Relaxed surfaces of LiZrSe2 (P-3m1)

Miller indices refer to the conventional cell with roughly a = 3.8 Å, c = 6.6 Å. A slab's termination, or an adsorbate's site, needn't be the most stable one. Unless it was free, the lattice is the bulk crystal's, which may come from another functional.

A (10-12) slab (7 Li, 14 Se and 7 Zr atoms), relaxed in r2SCAN:
28
Lattice="3.7439 0 0 0 9.2991 0 0 0 29.7224" pbc="T T F"
Se 1.872 0.498 7.476
Li 1.872 6.898 8.038
Se 1.872 4.232 8.06
Zr 0 2.265 8.203
Se 0 7.43 9.704
Li 0 4.784 10.136
Zr 1.872 0.05 10.26
Se 0 2.04 10.748
Se 1.872 5.243 12.157
Zr 0 7.269 12.386
Li 1.872 2.501 12.646
Se 1.872 9.139 12.968
Se 0 2.967 14.548
Li 0 0.255 14.861
Zr 1.872 4.905 14.861
Se 0 6.842 15.175
Se 1.872 0.67 16.754
Li 1.872 7.308 17.076
Zr 0 2.54 17.337
Se 1.872 4.566 17.566
Se 0 7.769 18.974
Zr 1.872 0.46 19.463
Li 0 5.025 19.586
Se 0 2.379 20.019
Zr 0 7.544 21.519
Li 1.872 2.911 21.684
Se 1.872 5.578 21.662
Se 1.872 0.012 22.246

A (10-13) slab (14 Li, 28 Se and 14 Zr atoms), relaxed in r2SCAN:
56
Lattice="7.4878 0 0 1.872 11.7914 0 0 0 27.829" pbc="T T F"
Li 7.486 0.422 7.615
Se 7.487 2.916 7.649
Se 3.744 2.918 7.656
Zr 1.891 4.459 8.73
Zr 5.597 4.456 8.736
Se 7.487 6.401 9.012
Se 3.745 6.411 9.051
Se 3.737 11.754 9.282
Se 7.494 11.754 9.286
Li 7.468 8.949 9.58
Li 3.765 8.967 9.582
Zr 3.742 1.726 10.203
Zr 7.49 1.741 10.295
Se 1.883 3.618 11.121
Se 5.605 3.618 11.128
Li 1.865 6.477 11.175
Li 5.623 6.501 11.167
Se 1.873 9.175 11.321
Se 5.616 9.206 11.339
Zr 3.698 11.169 11.917
Zr 7.535 11.16 11.92
Se 3.746 1.052 12.824
Se 7.486 1.086 12.909
Li 3.757 3.755 13.068
Li 7.474 3.767 13.069
Se 3.743 6.482 13.23
Se 7.489 6.481 13.227
Zr 1.872 8.326 13.914
Zr 5.616 8.326 13.914
Se 3.743 10.171 14.602
Se 7.489 10.169 14.599
Li 1.886 1.093 14.76
Li 5.603 1.105 14.761
Se 1.874 3.774 14.92
Se 5.614 3.808 15.005
Zr 3.697 5.491 15.909
Zr 7.534 5.482 15.912
Se 5.616 7.445 16.49
Se 1.871 7.477 16.508
Se 3.754 1.242 16.701
Se 7.477 1.242 16.708
Li 1.879 10.174 16.654
Li 5.609 10.151 16.662
Zr 1.87 3.12 17.534
Zr 5.617 3.134 17.626
Li 3.764 7.703 18.249
Li 7.467 7.684 18.247
Se 3.737 4.898 18.543
Se 7.494 4.898 18.547
Se 7.487 10.24 18.778
Se 3.745 10.25 18.817
Zr 3.762 0.404 19.093
Zr 7.469 0.401 19.099
Se 1.872 1.944 20.18
Se 5.615 1.942 20.173
Li 1.874 4.439 20.214

A (0001) slab (4 Li, 8 Se and 4 Zr atoms), relaxed in r2SCAN:
16
Lattice="3.7439 0 0 0 6.4847 0 0 0 28.3301" pbc="T T F"
Li 0 6.478 7.946
Se 0 2.156 9.147
Se 1.872 5.402 9.165
Zr 1.872 3.2 10.793
Zr 0 0.037 10.88
Se 1.872 1.095 12.536
Se 0 4.308 12.47
Li 1.872 3.267 14.152
Li 0 6.46 14.178
Se 0 2.147 15.794
Se 1.872 5.419 15.86
Zr 0 0.042 17.537
Zr 1.872 3.205 17.45
Se 1.872 1.086 19.183
Se 0 4.325 19.165
Li 1.872 3.249 20.384

A (10-11) slab (10 Li, 20 Se and 10 Zr atoms), relaxed in r2SCAN:
40
Lattice="7.4878 0 0 1.872 7.4118 0 0 0 29.5782" pbc="T T F"
Li 1.922 7.145 8.055
Se 1.882 4.75 8.573
Se 5.611 4.812 8.552
Se 5.618 1.014 9.048
Se 1.884 1.115 9.115
Zr 3.832 2.983 9.292
Zr 7.408 3.027 9.274
Li 3.837 6.005 10.28
Li 7.411 6.028 10.256
Zr 5.636 1.58 11.815
Se 3.739 3.577 11.786
Se 7.501 3.583 11.774
Zr 1.862 1.532 11.885
Se 1.873 6.977 12.046
Se 5.622 7.021 12.142
Li 1.887 4.596 13.395
Li 5.605 4.601 13.41
Se 1.892 2.111 14.537
Se 5.596 2.118 14.533
Zr 7.47 0.206 14.66
Zr 3.762 0.114 14.918
Se 3.724 5.621 15.041
Se 7.508 5.614 15.045
Li 3.729 3.136 16.183
Li 7.499 3.13 16.169
Se 7.482 0.711 17.436
Se 3.743 0.755 17.532
Zr 3.753 6.2 17.694
Se 5.603 4.149 17.804
Se 1.877 4.155 17.793
Zr 7.467 6.152 17.764
Li 1.779 1.727 19.298
Li 5.693 1.703 19.322
Zr 1.784 4.749 20.286
Zr 5.696 4.705 20.304
Se 3.732 6.616 20.463
Se 7.486 6.718 20.531
Se 7.493 2.92 21.026
Se 3.734 2.982 21.005
Li 3.694 0.587 21.523
